Relaxed structures: Aea2 Si2CN4(100) on P213 RuSi(110)

2 cells of Si2CN4(100) on 2 of RuSi(110), with [001] along [001]; the film is strained by −2.8% and −4.6% in the plane and +5.2% along its normal. The learned potential PET-MAD placed the film on the substrate, for up to three pairs of terminations. DFT then relaxed up to 6 Å on each side of the interface, with the rest of the substrate held and the rest of the film rigid, and the same atoms of each slab alone.

The interface (14 C, 56 N, 56 Ru and 84 Si atoms), relaxed in r2SCAN+rVV10:
210
Lattice="4.7012 0 0 0 13.2969 0 0 0 56" pbc="T T F"
Si 2.843 3.233 7.07
Si 2.843 9.882 7.07
Ru 0.525 2.634 7.592
Ru 0.525 9.282 7.592
Si 1.895 0.644 7.741
Si 1.895 7.293 7.741
Ru 4.219 0.105 8.339
Ru 4.219 6.753 8.339
Ru 1.905 4.997 8.464
Ru 1.905 11.646 8.464
Si 4.315 4.452 9.006
Si 4.315 11.101 9.006
Ru 2.921 2.418 9.28
Ru 2.921 9.067 9.28
Si 0.439 1.733 9.807
Si 0.439 8.382 9.807
Si 2.789 6.608 10.256
Si 2.789 13.257 10.256
Si 1.956 3.952 10.848
Si 1.956 10.601 10.848
Ru 0.545 5.855 10.851
Ru 0.545 12.504 10.851
Ru 1.799 1.663 11.738
Ru 4.146 3.335 11.663
Ru 1.799 8.311 11.738
Ru 4.146 9.983 11.663
Si 4.288 1.078 12.51
Ru 2.915 5.785 12.51
Si 4.288 7.727 12.51
Ru 2.915 12.434 12.51
Si 0.413 4.986 13.094
Si 0.413 11.635 13.094
Si 2.763 3.324 13.589
Si 2.763 9.973 13.589
Si 1.938 0.584 14.172
Ru 0.565 2.526 14.172
Si 1.938 7.232 14.172
Ru 0.565 9.174 14.172
Ru 4.136 0 14.971
Ru 1.786 4.986 15.036
Ru 4.136 6.649 14.971
Ru 1.786 11.635 15.036
Ru 2.915 2.461 15.835
Si 4.288 4.403 15.835
Ru 2.915 9.109 15.835
Si 4.288 11.051 15.835
Si 0.413 1.662 16.418
Si 0.413 8.311 16.418
Si 2.763 0 16.913
Si 2.763 6.649 16.913
Si 1.938 3.908 17.497
Ru 0.565 5.85 17.497
Si 1.938 10.556 17.497
Ru 0.565 12.498 17.497
Ru 4.136 3.324 18.295
Ru 4.136 9.973 18.295
Ru 1.786 1.662 18.36
Ru 1.786 8.311 18.36
Si 4.288 1.078 19.159
Ru 2.915 5.785 19.159
Si 4.288 7.727 19.159
Ru 2.915 12.434 19.159
Si 0.413 4.986 19.743
Si 0.413 11.635 19.743
Si 2.763 3.324 20.237
Si 2.763 9.973 20.237
Si 1.938 0.584 20.821
Ru 0.565 2.526 20.821
Si 1.938 7.232 20.821
Ru 0.565 9.174 20.821
Ru 4.136 0 21.62
Ru 4.136 6.649 21.62
Ru 1.786 4.986 21.684
Ru 1.786 11.635 21.684
Ru 2.915 2.461 22.483
Si 4.288 4.403 22.483
Ru 2.915 9.109 22.483
Si 4.288 11.051 22.483
Si 0.413 1.662 23.067
Si 0.413 8.311 23.067
Si 2.763 0 23.561
Si 2.763 6.649 23.561
Si 1.938 3.908 24.145
Ru 0.565 5.85 24.145
Si 1.938 10.556 24.145
Ru 0.565 12.498 24.145
Ru 4.162 3.319 24.92
Ru 1.8 1.656 24.983
Ru 1.787 8.313 25.016
Ru 4.129 9.978 24.957
Si 4.316 1.049 25.823
Ru 2.907 5.775 25.755
Si 4.303 7.708 25.822
Ru 2.906 12.432 25.8
Si 0.441 5.012 26.377
Si 0.441 11.675 26.401
Si 2.785 3.361 26.804
Si 2.75 9.904 26.911
Ru 0.655 2.519 27.422
Si 1.94 7.204 27.53
Ru 0.519 9.208 27.475
Si 1.997 0.519 27.612
Ru 4.183 6.621 28.13
Ru 4.258 0.006 28.183
Ru 1.83 4.936 28.289
Ru 1.813 11.546 28.348
Si 4.147 11.071 28.841
Si 4.256 4.436 28.858
Ru 3.05 2.462 29.054
Ru 2.787 9.016 29.249
Si 0.49 1.672 29.607
Si 0.508 8.016 29.581
N 1.584 2.172 30.952
N 4.441 8.871 30.957
Si 1.37 9.685 31.08
Si 3.163 2.984 31.234
N 1.027 11.302 31.476
N 2.954 4.575 31.765
C 3.376 5.644 32.128
C 1.165 12.323 32.09
Si 3.608 8.393 32.411
Si 0.964 1.696 32.496
N 4.018 2.155 32.511
N 3.772 6.705 32.546
N 1.987 8.916 32.506
N 1.271 0.049 32.728
N 1.706 2.478 33.836
N 4.26 9.12 33.825
Si 3.367 2.209 34.109
Si 1.224 8.904 34.057
N 1.444 5.158 34.219
N 3.885 11.792 34.175
C 1.483 6.307 34.561
C 3.759 12.924 34.564
N 3.708 0.774 34.944
Si 1.065 3.664 34.887
N 1.588 7.466 34.884
Si 3.515 10.29 34.857
N 4.097 3.439 35.059
N 1.839 10.12 35.071
N 1.812 3.579 36.442
N 4.163 10.227 36.442
Si 3.458 3.968 36.556
Si 1.107 10.617 36.556
N 3.737 5.605 36.726
N 1.387 12.253 36.726
C 1.374 0.056 37.176
C 3.724 6.704 37.176
N 1.418 1.149 37.629
N 3.768 7.798 37.629
Si 1.109 2.78 37.789
Si 3.46 9.429 37.789
N 4.162 3.158 37.891
N 1.811 9.807 37.891
N 1.815 3.178 39.316
N 4.165 9.826 39.316
Si 3.46 2.781 39.419
Si 1.11 9.429 39.419
N 3.772 1.151 39.592
N 1.421 7.8 39.592
C 3.72 0.054 40.043
C 1.37 6.703 40.043
N 1.403 5.608 40.497
N 3.754 12.257 40.497
Si 1.105 3.974 40.654
Si 3.456 10.623 40.654
N 4.161 3.575 40.764
N 1.811 10.223 40.764
N 1.812 3.579 42.172
N 4.163 10.227 42.172
Si 3.458 3.968 42.285
Si 1.107 10.617 42.285
N 3.737 5.605 42.455
N 1.387 12.253 42.455
C 1.374 0.056 42.906
C 3.724 6.704 42.906
N 1.418 1.149 43.359
N 3.768 7.798 43.359
Si 1.109 2.78 43.519
Si 3.46 9.429 43.519
N 4.162 3.158 43.62
N 1.811 9.807 43.62
N 1.825 3.292 44.985
N 4.175 9.94 44.985
Si 3.458 2.843 45.157
Si 1.107 9.492 45.157
N 3.679 1.194 45.488
N 1.329 7.842 45.488
C 3.742 0.106 45.983
C 1.392 6.755 45.983
N 4.162 3.735 46.439
Si 1.134 4.019 46.383
N 1.811 10.383 46.439
Si 3.484 10.668 46.383
N 1.51 5.666 46.496
N 3.861 12.315 46.496
N 1.854 3.199 47.734
N 4.205 9.847 47.734
Si 3.508 3.504 48.061
Si 1.157 10.153 48.061
Si 0.998 2.034 48.6
Si 3.349 8.683 48.6
N 3.613 4.979 48.906
C 3.855 6.14 48.92
N 1.262 11.627 48.906
C 1.504 12.788 48.92
N 1.848 0.659 48.977
N 4.166 2.28 48.953
N 4.199 7.308 48.977
N 1.816 8.929 48.953

The strained slab of Aea2 Si2CN4(100) alone (14 C, 56 N and 28 Si atoms), relaxed in r2SCAN+rVV10:
98
Lattice="4.7012 0 0 0 13.2969 0 0 0 32" pbc="T T F"
N 1.786 3.006 7.042
N 3.925 4.941 6.982
N 4.136 9.656 7.041
N 1.575 11.59 6.98
Si 3.27 3.475 7.42
Si 0.919 10.124 7.419
C 3.778 6.031 7.519
C 1.428 12.68 7.518
N 1.317 0.437 8.064
N 3.666 7.087 8.062
Si 1.134 2.124 8.293
Si 3.485 8.773 8.292
N 4.173 2.525 8.501
N 1.823 9.175 8.5
N 1.79 2.427 9.892
N 4.141 9.076 9.891
Si 3.471 2.265 10.068
N 1.532 5.086 10.111
Si 1.121 8.914 10.067
N 3.883 11.735 10.111
C 1.524 6.257 10.406
C 3.875 12.905 10.407
N 3.943 0.772 10.703
N 1.593 7.421 10.7
Si 1.124 3.636 10.904
Si 3.474 10.285 10.904
N 4.149 3.439 11.12
N 1.799 10.087 11.12
N 1.815 3.598 12.478
N 4.165 10.246 12.478
Si 3.46 3.987 12.591
Si 1.109 10.636 12.591
N 3.74 5.624 12.761
N 1.389 12.272 12.761
C 1.376 0.075 13.212
C 3.727 6.723 13.212
N 1.42 1.168 13.665
N 3.771 7.817 13.665
Si 1.112 2.799 13.825
Si 3.462 9.448 13.825
N 4.164 3.177 13.927
N 1.814 9.826 13.927
N 1.817 3.197 15.351
N 4.168 9.845 15.351
Si 3.463 2.8 15.455
Si 1.112 9.448 15.455
N 3.774 1.17 15.628
N 1.424 7.818 15.628
C 3.723 0.073 16.078
C 1.372 6.722 16.078
N 1.406 5.627 16.533
N 3.756 12.275 16.533
Si 1.108 3.993 16.689
Si 3.458 10.641 16.689
N 4.163 3.594 16.799
N 1.813 10.242 16.799
N 1.815 3.598 18.207
N 4.165 10.246 18.207
Si 3.46 3.987 18.321
Si 1.109 10.636 18.321
N 3.74 5.624 18.491
N 1.389 12.272 18.491
C 1.376 0.075 18.941
C 3.727 6.723 18.941
N 1.42 1.168 19.394
N 3.771 7.817 19.394
Si 1.112 2.799 19.554
Si 3.462 9.448 19.554
N 4.164 3.177 19.656
N 1.814 9.826 19.656
N 1.827 3.311 21.021
N 4.177 9.959 21.021
Si 3.46 2.862 21.192
Si 1.109 9.51 21.192
N 3.682 1.212 21.524
N 1.331 7.861 21.524
C 3.744 0.125 22.018
C 1.394 6.773 22.018
Si 1.136 4.038 22.419
Si 3.487 10.686 22.419
N 4.164 3.753 22.474
N 1.513 5.685 22.531
N 1.814 10.402 22.474
N 3.863 12.334 22.531
N 1.856 3.217 23.77
N 4.207 9.866 23.77
Si 3.51 3.523 24.097
Si 1.159 10.172 24.097
Si 1.001 2.053 24.636
Si 3.351 8.701 24.636
N 3.615 4.998 24.941
N 1.265 11.646 24.941
N 1.851 0.678 25.013
N 4.169 2.299 24.989
C 3.857 6.159 24.956
N 4.201 7.327 25.013
N 1.818 8.948 24.989
C 1.506 12.807 24.956
